Relaxed surfaces of YPdPt2 (P4/mmm)

Miller indices refer to the conventional cell with roughly a = 4.0 Å, c = 4.0 Å. A slab's termination, or an adsorbate's site, needn't be the most stable one. Unless it was free, the lattice is the bulk crystal's, which may come from another functional.

A (111) slab (4 Pd, 8 Pt and 4 Y atoms), relaxed in r2SCAN:
16
Lattice="5.7497 0 0 2.8749 5.056 0 0 0 22.3946" pbc="T T F"
Y 2.875 5.033 7.576
Pt 1.43 2.487 7.735
Pt 4.32 2.487 7.735
Pd 5.75 5.027 7.67
Pt 1.433 0.851 10.016
Pt 4.317 0.851 10.016
Pd 2.875 3.429 10.006
Y 5.75 3.398 10.017
Y 2.875 1.81 12.378
Pd 5.75 1.779 12.388
Pt 4.308 4.357 12.379
Pt 7.192 4.357 12.379
Pd 2.875 0.181 14.724
Pt 4.305 2.721 14.659
Pt 7.195 2.721 14.659
Y 5.75 0.175 14.818

A (111) slab with O added as an adsorbate (1 O, 4 Pd, 8 Pt and 4 Y atoms), relaxed in r2SCAN with the first 8 atoms held:
17
Lattice="5.7497 0 0 2.8749 5.056 0 0 0 22.3946" pbc="T T F"
Y 2.875 5.033 6.326
Pd 5.75 5.027 6.42
Pt 1.43 2.487 6.485
Pt 4.32 2.487 6.485
Pt 1.433 0.851 8.766
Pt 4.317 0.851 8.766
Pd 2.875 3.429 8.756
Y 5.75 3.398 8.767
Pd 5.737 1.735 11.133
Y 2.867 1.774 11.095
Pt 7.204 4.336 11.131
Pt 4.281 4.332 11.192
Pt 7.177 2.69 13.337
Pt 4.318 2.741 13.403
Pd 2.799 0.074 13.466
Y 5.734 0.135 13.771
O 4.116 1.158 14.67

A (111) slab with O added as an adsorbate (1 O, 4 Pd, 8 Pt and 4 Y atoms), relaxed in r2SCAN with the first 8 atoms held:
17
Lattice="5.7497 0 0 2.8749 5.056 0 0 0 22.3946" pbc="T T F"
Y 2.875 5.033 6.326
Pd 5.75 5.027 6.42
Pt 1.43 2.487 6.485
Pt 4.32 2.487 6.485
Pt 1.433 0.851 8.766
Pt 4.317 0.851 8.766
Pd 2.875 3.429 8.756
Y 5.75 3.398 8.767
Y 2.875 1.785 11.105
Pt 4.292 4.329 11.121
Pt 7.207 4.329 11.121
Pd 5.75 1.749 11.192
Pd 2.875 0.131 13.398
Pt 4.417 2.631 13.437
Pt 7.083 2.631 13.437
Y 5.75 0.09 13.691
O 2.875 3.23 14.66
